Relaxed structures: Fm-3m KBr(100) on I4/mmm CaO2(001)

1 cell of KBr(100) on 2 of CaO2(001), with [01-1] along [110]; the film is strained by +0.0% and +0.0% in the plane and +0.3% along its normal. The learned potential PET-MAD placed the film on the substrate, for up to three pairs of terminations. DFT then relaxed up to 6 Å on each side of the interface, with the rest of the substrate held and the rest of the film rigid, and the same atoms of each slab alone.

The interface (6 Br, 12 Ca, 6 K and 24 O atoms), relaxed in r2SCAN+rVV10:
48
Lattice="3.2731 3.2731 0 -3.2731 3.2731 0 0 0 50.4" pbc="T T F"
O -0.003 3.264 6.627
O -0.002 6.537 6.627
Ca -1.639 4.902 7.449
Ca 1.634 4.902 7.449
O 0 3.267 8.136
O 0 6.54 8.136
O 1.622 1.641 9.989
O 1.622 4.914 9.989
Ca -0.01 3.274 10.751
Ca 3.264 3.274 10.751
O -1.637 1.637 11.486
O 1.637 1.637 11.486
O 0 0 13.3
O 0 3.273 13.3
Ca -1.637 1.637 14.052
Ca 1.637 1.637 14.052
O 0 0 14.803
O 0 3.273 14.803
O -1.637 1.637 16.617
O 1.637 1.637 16.617
Ca 0 0 17.369
Ca 0 3.273 17.369
O -1.637 1.637 18.12
O 1.637 1.637 18.12
O 0 0 19.934
O 0 3.273 19.934
Ca -1.629 4.885 20.681
Ca 1.645 4.885 20.697
O 0.015 3.225 21.417
O 0.014 6.5 21.43
O -1.685 1.701 23.328
O 1.634 1.681 23.339
Ca -0.011 3.293 23.748
Ca 0.001 6.539 24.354
O -1.606 4.862 24.842
O 1.638 4.875 24.83
K -0.022 3.31 27.313
Br -0.021 0.036 27.441
Br -0.013 3.308 30.621
K -0.013 0.035 30.663
Br -0.008 0.033 33.914
K -0.008 3.306 33.914
K -0.008 0.033 37.195
Br -0.008 3.306 37.195
Br -0.012 0.031 40.471
K 0.004 3.313 40.481
K -0.007 0.032 43.741
Br -0.007 3.304 43.757

The strained slab of Fm-3m KBr(100) alone (6 Br and 6 K atoms), relaxed in r2SCAN+rVV10:
12
Lattice="3.2731 3.2731 0 -3.2731 3.2731 0 0 0 30.24" pbc="T T F"
Br 0.02 0.026 6.919
K 0.02 3.295 6.943
K 0.003 0.032 10.195
Br 0.004 3.306 10.213
Br -0.002 0.033 13.477
K -0.002 3.306 13.477
K -0.002 0.033 16.759
Br -0.002 3.306 16.759
Br -0.006 0.031 20.034
K 0.01 3.314 20.044
K 0 0.032 23.304
Br 0 3.304 23.321
